Relaxed surfaces of PdMnIr2 (P4/nmm)

Miller indices refer to the conventional cell with roughly a = 2.7 Å, c = 15.1 Å. A slab's termination, or an adsorbate's site, needn't be the most stable one. Unless it was free, the lattice is the bulk crystal's, which may come from another functional.

A (001) slab (8 Ir, 4 Mn and 4 Pd atoms), relaxed in RPBE:
16
Lattice="3.9069 0 0 0 3.907 0 0 0 27.583" pbc="T T F"
Pd 1.953 0.977 7.181
Pd 0 2.93 7.181
Mn 0 0.977 9.024
Mn 1.953 2.93 9.024
Ir 1.953 0.977 10.901
Ir 0 2.93 10.901
Ir 0 0.977 12.826
Ir 1.953 2.93 12.826
Ir 1.953 0.977 14.757
Ir 0 2.93 14.757
Ir 0 0.977 16.682
Ir 1.953 2.93 16.682
Mn 1.953 0.977 18.559
Mn 0 2.93 18.559
Pd 0 0.977 20.402
Pd 1.953 2.93 20.402

A (001) slab with H added as an adsorbate (1 H, 32 Ir, 16 Mn and 16 Pd atoms), relaxed in RPBE with the first 32 atoms held:
65
Lattice="7.8139 0 0 0 7.814 0 0 0 27.583" pbc="T T F"
Pd 1.953 0.977 5.931
Pd 5.86 0.977 5.931
Pd 0 2.93 5.931
Pd 3.907 2.93 5.931
Pd 1.953 4.884 5.931
Pd 5.86 4.884 5.931
Pd 0 6.837 5.931
Pd 3.907 6.837 5.931
Mn 0 0.977 7.774
Mn 3.907 0.977 7.774
Mn 1.953 2.93 7.774
Mn 5.86 2.93 7.774
Mn 0 4.884 7.774
Mn 3.907 4.884 7.774
Mn 1.953 6.837 7.774
Mn 5.86 6.837 7.774
Ir 1.953 0.977 9.651
Ir 5.86 0.977 9.651
Ir 0 2.93 9.651
Ir 3.907 2.93 9.651
Ir 1.953 4.884 9.651
Ir 5.86 4.884 9.651
Ir 0 6.837 9.651
Ir 3.907 6.837 9.651
Ir 0 0.977 11.576
Ir 3.907 0.977 11.576
Ir 1.953 2.93 11.576
Ir 5.86 2.93 11.576
Ir 0 4.884 11.576
Ir 3.907 4.884 11.576
Ir 1.953 6.837 11.576
Ir 5.86 6.837 11.576
Ir 1.953 0.977 13.506
Ir 5.86 0.977 13.507
Ir 0 2.93 13.508
Ir 3.906 2.93 13.508
Ir 1.953 4.884 13.507
Ir 5.86 4.884 13.505
Ir 0 6.838 13.508
Ir 3.906 6.838 13.508
Ir 0.001 0.977 15.438
Ir 3.906 0.977 15.438
Ir 1.953 2.93 15.439
Ir 5.86 2.931 15.43
Ir 0 4.884 15.429
Ir 3.907 4.884 15.429
Ir 1.953 6.838 15.439
Ir 5.86 6.837 15.43
Mn 1.953 0.977 17.303
Mn 5.86 0.977 17.306
Mn 3.915 2.938 17.309
Mn 7.806 2.938 17.309
Mn 1.953 4.884 17.305
Mn 5.86 4.884 17.308
Mn 3.915 6.83 17.309
Mn 7.806 6.83 17.309
Pd 5.86 2.928 19.145
Pd 0.003 4.884 19.145
Pd 3.904 4.884 19.145
Pd 5.86 6.84 19.145
Pd 3.914 0.977 19.183
Pd 7.807 0.977 19.183
Pd 1.953 2.937 19.183
Pd 1.953 6.831 19.183
H 1.953 0.977 19.47

A (001) slab with H added as an adsorbate (1 H, 32 Ir, 16 Mn and 16 Pd atoms), relaxed in RPBE with the first 32 atoms held:
65
Lattice="7.8139 0 0 0 7.814 0 0 0 27.583" pbc="T T F"
Pd 1.953 0.977 5.931
Pd 5.86 0.977 5.931
Pd 0 2.93 5.931
Pd 3.907 2.93 5.931
Pd 1.953 4.884 5.931
Pd 5.86 4.884 5.931
Pd 0 6.837 5.931
Pd 3.907 6.837 5.931
Mn 0 0.977 7.774
Mn 3.907 0.977 7.774
Mn 1.953 2.93 7.774
Mn 5.86 2.93 7.774
Mn 0 4.884 7.774
Mn 3.907 4.884 7.774
Mn 1.953 6.837 7.774
Mn 5.86 6.837 7.774
Ir 1.953 0.977 9.651
Ir 5.86 0.977 9.651
Ir 0 2.93 9.651
Ir 3.907 2.93 9.651
Ir 1.953 4.884 9.651
Ir 5.86 4.884 9.651
Ir 0 6.837 9.651
Ir 3.907 6.837 9.651
Ir 0 0.977 11.576
Ir 3.907 0.977 11.576
Ir 1.953 2.93 11.576
Ir 5.86 2.93 11.576
Ir 0 4.884 11.576
Ir 3.907 4.884 11.576
Ir 1.953 6.837 11.576
Ir 5.86 6.837 11.576
Ir 1.952 0.978 13.505
Ir 5.861 0.977 13.507
Ir 0.001 2.929 13.505
Ir 3.907 2.93 13.507
Ir 1.954 4.883 13.507
Ir 5.861 4.884 13.504
Ir 0 6.838 13.507
Ir 3.907 6.838 13.504
Ir -0.001 0.977 15.446
Ir 3.904 0.977 15.429
Ir 1.954 2.93 15.446
Ir 5.863 2.93 15.429
Ir 0 4.882 15.428
Ir 3.908 4.885 15.429
Ir 1.954 6.839 15.428
Ir 5.859 6.836 15.429
Mn 1.954 0.977 17.318
Mn 5.85 0.973 17.299
Mn 0 2.93 17.318
Mn 3.917 2.934 17.299
Mn 1.957 4.894 17.298
Mn 5.86 4.884 17.299
Mn 3.907 6.837 17.299
Mn 7.81 6.827 17.298
Pd 3.919 0.971 19.147
Pd 5.849 2.935 19.146
Pd 3.906 4.883 19.128
Pd 7.809 4.896 19.145
Pd 1.959 6.825 19.146
Pd 5.861 6.838 19.128
Pd 7.8 0.96 19.215
Pd 1.969 2.945 19.215
H 0.994 1.936 20.211

A (001) slab (32 Ir, 16 Mn and 16 Pd atoms), relaxed in RPBE with the first 32 atoms held:
64
Lattice="7.8139 0 0 0 7.814 0 0 0 27.583" pbc="T T F"
Pd 1.953 0.977 5.931
Pd 5.86 0.977 5.931
Pd 0 2.93 5.931
Pd 3.907 2.93 5.931
Pd 1.953 4.884 5.931
Pd 5.86 4.884 5.931
Pd 0 6.837 5.931
Pd 3.907 6.837 5.931
Mn 0 0.977 7.774
Mn 3.907 0.977 7.774
Mn 1.953 2.93 7.774
Mn 5.86 2.93 7.774
Mn 0 4.884 7.774
Mn 3.907 4.884 7.774
Mn 1.953 6.837 7.774
Mn 5.86 6.837 7.774
Ir 1.953 0.977 9.651
Ir 5.86 0.977 9.651
Ir 0 2.93 9.651
Ir 3.907 2.93 9.651
Ir 1.953 4.884 9.651
Ir 5.86 4.884 9.651
Ir 0 6.837 9.651
Ir 3.907 6.837 9.651
Ir 0 0.977 11.576
Ir 3.907 0.977 11.576
Ir 1.953 2.93 11.576
Ir 5.86 2.93 11.576
Ir 0 4.884 11.576
Ir 3.907 4.884 11.576
Ir 1.953 6.837 11.576
Ir 5.86 6.837 11.576
Ir 1.953 0.977 13.503
Ir 5.86 0.977 13.503
Ir 0 2.93 13.502
Ir 3.907 2.93 13.502
Ir 1.953 4.884 13.503
Ir 5.86 4.884 13.504
Ir 0 6.837 13.502
Ir 3.907 6.837 13.502
Ir 0 0.977 15.43
Ir 3.907 0.977 15.43
Ir 1.953 2.93 15.43
Ir 5.86 2.93 15.431
Ir 0 4.884 15.431
Ir 3.906 4.884 15.431
Ir 1.953 6.837 15.43
Ir 5.86 6.838 15.431
Mn 1.953 0.977 17.305
Mn 5.86 0.977 17.308
Mn 3.908 2.931 17.309
Mn 7.813 2.931 17.309
Mn 1.953 4.884 17.308
Mn 5.86 4.884 17.308
Mn 3.908 6.836 17.309
Mn 7.813 6.836 17.309
Pd 5.86 2.931 19.15
Pd 0 4.884 19.15
Pd 3.907 4.884 19.15
Pd 5.86 6.837 19.15
Pd 0.003 0.977 19.151
Pd 3.903 0.977 19.151
Pd 1.953 2.927 19.151
Pd 1.953 6.841 19.151
